Relaxed surfaces of Ni7Cu4Sn3Sb5 (Amm2)

Miller indices refer to the conventional cell with roughly a = 5.2 Å, b = 8.2 Å, c = 14.2 Å. A slab's termination, or an adsorbate's site, needn't be the most stable one. Unless it was free, the lattice is the bulk crystal's, which may come from another functional.

A (001) slab (8 Cu, 14 Ni, 10 Sb and 6 Sn atoms), relaxed in r2SCAN with the first 19 atoms held:
38
Lattice="5.2209 0 0 0 8.1045 0 0 0 27.5837" pbc="T T F"
Sb 2.61 1.987 5.927
Sb 2.61 6.118 5.927
Ni 1.364 4.052 7.009
Ni 3.857 4.052 7.009
Ni 1.36 0 7.119
Ni 3.861 0 7.119
Sb 0 2.038 7.708
Sb 0 6.067 7.708
Sn 2.61 4.052 9.197
Ni 0 0 9.444
Sn 2.61 0 9.362
Ni 0 4.052 9.357
Cu 1.307 2.034 10.566
Cu 3.914 2.034 10.566
Cu 1.307 6.071 10.566
Cu 3.914 6.071 10.566
Ni 2.61 4.052 11.736
Sb 0 0 11.944
Sn 0 4.052 11.923
Sb 2.61 1.991 13.16
Sb 2.61 6.114 13.16
Ni 1.296 0 14.142
Ni 3.925 0 14.142
Ni 1.318 4.052 14.206
Ni 3.903 4.052 14.206
Sb 0 2.054 15.14
Sb 0 6.05 15.14
Sn 2.61 0 16.413
Ni 0 0 16.501
Ni 0 4.052 16.625
Sn 2.61 4.052 16.674
Cu 1.295 2.003 17.815
Cu 3.926 2.003 17.815
Cu 1.295 6.102 17.815
Cu 3.926 6.102 17.815
Ni 2.61 0 18.824
Sb 0 4.052 19.126
Sn 0 0 19.207

A (001) slab (8 Cu, 14 Ni, 10 Sb and 6 Sn atoms), relaxed in r2SCAN with the first 19 atoms held:
38
Lattice="5.2209 0 0 0 8.1045 0 0 0 27.5837" pbc="T T F"
Sn 0 0 5.864
Sb 0 4.052 5.953
Ni 2.61 0 6.247
Cu 1.295 2.006 7.259
Cu 3.925 2.006 7.259
Cu 1.295 6.098 7.259
Cu 3.925 6.098 7.259
Sn 2.61 4.052 8.418
Ni 0 4.052 8.456
Ni 0 0 8.565
Sn 2.61 0 8.655
Sb 0 2.056 9.933
Sb 0 6.049 9.933
Ni 1.296 0 10.91
Ni 3.925 0 10.91
Ni 1.33 4.052 10.893
Ni 3.891 4.052 10.893
Sb 2.61 1.967 11.944
Sb 2.61 6.137 11.944
Sn 0 4.052 13.142
Sb 0 0 13.154
Ni 2.61 4.052 13.326
Cu 1.298 2.044 14.505
Cu 3.923 2.044 14.505
Cu 1.298 6.06 14.505
Cu 3.923 6.06 14.505
Ni 0 0 15.649
Sn 2.61 0 15.709
Ni 0 4.052 15.717
Sn 2.61 4.052 15.875
Sb 0 2.04 17.373
Sb 0 6.064 17.373
Ni 1.36 0 17.955
Ni 3.861 0 17.955
Ni 1.366 4.052 18.067
Ni 3.855 4.052 18.067
Sb 2.61 1.985 19.15
Sb 2.61 6.12 19.15

A (001) slab with H added as an adsorbate (16 Cu, 1 H, 28 Ni, 20 Sb and 12 Sn atoms), relaxed in r2SCAN with the first 38 atoms held:
77
Lattice="5.2209 8.1045 0 -5.2209 8.1045 0 0 0 27.5837" pbc="T T F"
Sn 0 0 5.864
Sn 0 8.104 5.864
Sb 0 4.052 5.953
Sb 0 12.157 5.953
Ni -2.61 8.104 6.247
Ni 2.61 8.104 6.247
Cu -3.925 6.098 7.259
Cu -1.295 6.098 7.259
Cu 1.295 6.098 7.259
Cu 3.925 6.098 7.259
Cu -3.925 10.111 7.259
Cu -1.295 10.111 7.259
Cu 1.295 10.111 7.259
Cu 3.925 10.111 7.259
Sn -2.61 4.052 8.418
Sn 2.61 4.052 8.418
Ni 0 4.052 8.456
Ni 0 12.157 8.456
Ni 0 0 8.565
Ni 0 8.104 8.565
Sn -2.61 8.104 8.655
Sn 2.61 8.104 8.655
Sb 0 2.056 9.933
Sb 0 6.049 9.933
Sb 0 10.16 9.933
Sb 0 14.153 9.933
Ni -1.33 4.052 10.893
Ni 1.33 4.052 10.893
Ni -3.925 8.104 10.91
Ni -1.296 8.104 10.91
Ni 1.296 8.104 10.91
Ni 3.925 8.104 10.91
Ni -1.33 12.157 10.893
Ni 1.33 12.157 10.893
Sb -2.61 6.137 11.944
Sb 2.61 6.137 11.944
Sb -2.61 10.072 11.944
Sb 2.61 10.072 11.944
Sb 0 0.001 13.139
Sn 0 4.052 13.147
Sb 0 8.104 13.139
Sn 0 12.157 13.121
Ni -2.611 4.052 13.339
Ni 2.611 4.052 13.339
Cu -1.307 2.064 14.5
Cu 1.307 2.064 14.5
Cu -1.307 6.04 14.5
Cu 1.307 6.04 14.5
Cu -1.294 10.137 14.489
Cu 1.294 10.137 14.489
Cu -1.294 14.177 14.489
Cu 1.294 14.177 14.489
Ni 0 0.097 15.619
Ni 0 8.008 15.619
Ni 0 4.052 15.741
Sn -2.61 8.104 15.686
Sn 2.61 8.104 15.686
Ni 0 12.157 15.677
Sn -2.592 12.157 15.888
Sn 2.592 12.157 15.888
Sb 0 10.11 17.221
Sb 0 14.203 17.221
Sb 0 2.053 17.415
Sb 0 6.051 17.415
Ni -3.866 8.085 17.935
Ni -1.354 8.124 17.935
Ni 1.354 8.124 17.935
Ni 3.866 8.085 17.935
Ni -1.424 4.052 18.075
Ni 1.424 4.052 18.075
Ni -1.278 12.157 18.148
Ni 1.278 12.157 18.148
Sb -2.63 6.141 19.15
Sb 2.63 6.141 19.15
Sb -2.591 10.068 19.15
Sb 2.591 10.068 19.15
H 0 12.157 19.162

A (001) slab with H added as an adsorbate (16 Cu, 1 H, 28 Ni, 20 Sb and 12 Sn atoms), relaxed in r2SCAN with the first 38 atoms held:
77
Lattice="5.2209 8.1045 0 -5.2209 8.1045 0 0 0 27.5837" pbc="T T F"
Sb -2.61 6.118 5.927
Sb 2.61 6.118 5.927
Sb -2.61 10.091 5.927
Sb 2.61 10.091 5.927
Ni -1.364 4.052 7.009
Ni 1.364 4.052 7.009
Ni -1.364 12.157 7.009
Ni 1.364 12.157 7.009
Ni -3.861 8.104 7.119
Ni -1.36 8.104 7.119
Ni 1.36 8.104 7.119
Ni 3.861 8.104 7.119
Sb 0 2.038 7.708
Sb 0 6.067 7.708
Sb 0 10.142 7.708
Sb 0 14.171 7.708
Sn -2.61 4.052 9.197
Sn 2.61 4.052 9.197
Ni 0 0 9.444
Ni 0 4.052 9.357
Sn -2.61 8.104 9.362
Ni 0 8.104 9.444
Sn 2.61 8.104 9.362
Ni 0 12.157 9.357
Cu -1.307 2.034 10.566
Cu 1.307 2.034 10.566
Cu -1.307 6.071 10.566
Cu 1.307 6.071 10.566
Cu -1.307 10.138 10.566
Cu 1.307 10.138 10.566
Cu -1.307 14.175 10.566
Cu 1.307 14.175 10.566
Ni -2.61 4.052 11.736
Ni 2.61 4.052 11.736
Sb 0 0 11.944
Sn 0 4.052 11.923
Sb 0 8.104 11.944
Sn 0 12.157 11.923
Sb -2.61 6.111 13.155
Sb 2.611 6.114 13.163
Sb -2.61 10.099 13.159
Sb 2.611 10.09 13.153
Ni -3.925 8.104 14.128
Ni -1.296 8.104 14.128
Ni 1.294 8.107 14.147
Ni 3.928 8.107 14.148
Ni -1.315 4.044 14.2
Ni 1.319 4.054 14.209
Ni 1.316 12.148 14.201
Ni -1.317 12.158 14.208
Sb 0.004 2.052 15.147
Sb -0.004 6.048 15.122
Sb -0.004 10.157 15.148
Sb 0.005 14.152 15.123
Sn -2.61 8.14 16.378
Sn 2.61 8.117 16.406
Ni -5.2 8.081 16.502
Ni -0.02 8.08 16.502
Ni -0.014 4.072 16.638
Sn 2.612 12.127 16.601
Ni 0.018 12.177 16.639
Sn 2.612 4.055 16.673
Cu -1.294 2.017 17.793
Cu 1.303 6.11 17.819
Cu 3.92 6.111 17.818
Cu -3.906 10.081 17.801
Cu -1.312 10.081 17.801
Cu 1.299 10.122 17.793
Cu -1.269 6.044 17.861
Cu 1.272 14.148 17.863
Ni -2.608 7.993 18.807
Ni 2.613 8.113 18.816
H -2.601 6.424 18.996
Sb 0.101 3.985 19.134
Sb -0.102 12.09 19.134
Sn -0.022 0.043 19.199
Sn 0.026 8.148 19.198

A (001) slab with CH3 added as an adsorbate (1 C, 16 Cu, 3 H, 28 Ni, 20 Sb and 12 Sn atoms), relaxed in r2SCAN with the first 38 atoms held:
80
Lattice="5.2209 8.1045 0 -5.2209 8.1045 0 0 0 27.5837" pbc="T T F"
Sb -2.61 6.118 5.927
Sb 2.61 6.118 5.927
Sb -2.61 10.091 5.927
Sb 2.61 10.091 5.927
Ni -1.364 4.052 7.009
Ni 1.364 4.052 7.009
Ni -1.364 12.157 7.009
Ni 1.364 12.157 7.009
Ni -3.861 8.104 7.119
Ni -1.36 8.104 7.119
Ni 1.36 8.104 7.119
Ni 3.861 8.104 7.119
Sb 0 2.038 7.708
Sb 0 6.067 7.708
Sb 0 10.142 7.708
Sb 0 14.171 7.708
Sn -2.61 4.052 9.197
Sn 2.61 4.052 9.197
Ni 0 0 9.444
Ni 0 4.052 9.357
Sn -2.61 8.104 9.362
Ni 0 8.104 9.444
Sn 2.61 8.104 9.362
Ni 0 12.157 9.357
Cu -1.307 2.034 10.566
Cu 1.307 2.034 10.566
Cu -1.307 6.071 10.566
Cu 1.307 6.071 10.566
Cu -1.307 10.138 10.566
Cu 1.307 10.138 10.566
Cu -1.307 14.175 10.566
Cu 1.307 14.175 10.566
Ni -2.61 4.052 11.736
Ni 2.61 4.052 11.736
Sb 0 0 11.944
Sn 0 4.052 11.923
Sb 0 8.104 11.944
Sn 0 12.157 11.923
Sb -2.601 6.117 13.152
Sb 2.605 6.116 13.153
Sb -2.601 10.092 13.152
Sb 2.605 10.093 13.153
Ni -3.914 8.104 14.122
Ni 3.916 8.104 14.149
Ni 1.314 4.045 14.2
Ni -1.325 4.053 14.198
Ni -1.279 8.104 14.157
Ni 1.3 8.104 14.151
Ni -1.325 12.156 14.198
Ni 1.314 12.164 14.2
Sb -0.007 2.049 15.12
Sb 0.006 6.046 15.13
Sb 0.006 10.163 15.13
Sb -0.007 14.16 15.12
Sn -2.605 8.104 16.39
Sn 2.638 8.104 16.446
Ni -5.199 8.104 16.475
Ni 0.038 8.104 16.502
Ni -0.05 4.04 16.603
Sn 2.574 4.042 16.64
Ni -0.05 12.169 16.603
Sn 2.574 12.167 16.64
Cu 1.256 1.992 17.781
Cu 1.247 6.093 17.751
Cu 3.884 6.078 17.801
Cu 1.247 10.116 17.751
Cu 3.884 10.131 17.801
Cu 1.256 14.217 17.781
Cu -1.35 6.054 17.859
Cu -1.35 10.155 17.859
Ni -2.735 8.104 18.805
Ni 2.46 8.104 18.887
Sb 0.037 4.042 19.105
Sn -0.201 8.104 19.128
Sb 0.037 12.167 19.105
Sn 5.123 8.104 19.158
H 2.437 8.104 20.665
C 1.316 8.104 20.782
H 1.084 7.206 21.35
H 1.084 9.003 21.35

A (001) slab with CH3 added as an adsorbate (1 C, 16 Cu, 3 H, 28 Ni, 20 Sb and 12 Sn atoms), relaxed in r2SCAN with the first 38 atoms held:
80
Lattice="5.2209 8.1045 0 -5.2209 8.1045 0 0 0 27.5837" pbc="T T F"
Sb -2.61 6.118 5.927
Sb 2.61 6.118 5.927
Sb -2.61 10.091 5.927
Sb 2.61 10.091 5.927
Ni -1.364 4.052 7.009
Ni 1.364 4.052 7.009
Ni -1.364 12.157 7.009
Ni 1.364 12.157 7.009
Ni -3.861 8.104 7.119
Ni -1.36 8.104 7.119
Ni 1.36 8.104 7.119
Ni 3.861 8.104 7.119
Sb 0 2.038 7.708
Sb 0 6.067 7.708
Sb 0 10.142 7.708
Sb 0 14.171 7.708
Sn -2.61 4.052 9.197
Sn 2.61 4.052 9.197
Ni 0 0 9.444
Ni 0 4.052 9.357
Sn -2.61 8.104 9.362
Ni 0 8.104 9.444
Sn 2.61 8.104 9.362
Ni 0 12.157 9.357
Cu -1.307 2.034 10.566
Cu 1.307 2.034 10.566
Cu -1.307 6.071 10.566
Cu 1.307 6.071 10.566
Cu -1.307 10.138 10.566
Cu 1.307 10.138 10.566
Cu -1.307 14.175 10.566
Cu 1.307 14.175 10.566
Ni -2.61 4.052 11.736
Ni 2.61 4.052 11.736
Sb 0 0 11.944
Sn 0 4.052 11.923
Sb 0 8.104 11.944
Sn 0 12.157 11.923
Sb -2.611 6.119 13.149
Sb 2.609 6.116 13.158
Sb -2.611 10.097 13.153
Sb 2.609 10.09 13.161
Ni -3.927 8.109 14.13
Ni -1.294 8.108 14.131
Ni -1.323 4.055 14.192
Ni 1.316 4.054 14.204
Ni 1.302 8.102 14.154
Ni 3.916 8.102 14.152
Ni -1.319 12.157 14.204
Ni 1.32 12.16 14.192
Sb -0.012 2.051 15.128
Sb -0.009 6.05 15.113
Sb 0.01 10.155 15.128
Sb 0.007 14.155 15.112
Sn -2.612 8.111 16.389
Ni 0.005 8.092 16.484
Sn 2.61 8.077 16.483
Ni -0.007 16.196 16.481
Ni -0.016 4.06 16.604
Sn 2.606 4.078 16.631
Ni 0.007 12.163 16.603
Sn -2.615 4.068 16.669
Cu 1.297 2.035 17.751
Cu -3.927 6.115 17.819
Cu -1.3 6.114 17.821
Cu 1.273 6.098 17.789
Cu -1.307 10.143 17.751
Cu 1.31 10.088 17.784
Cu 3.899 10.087 17.786
Cu -1.277 14.203 17.784
Ni -2.618 8.134 18.8
Sb -0.06 4.005 19.102
Ni 2.59 7.992 19.057
Sb 0.056 12.114 19.102
Sn 0.041 0.074 19.154
Sn -0.059 8.181 19.156
C 2.576 6.897 20.656
H 1.686 6.286 20.798
H 3.453 6.262 20.766
H 2.599 7.694 21.409
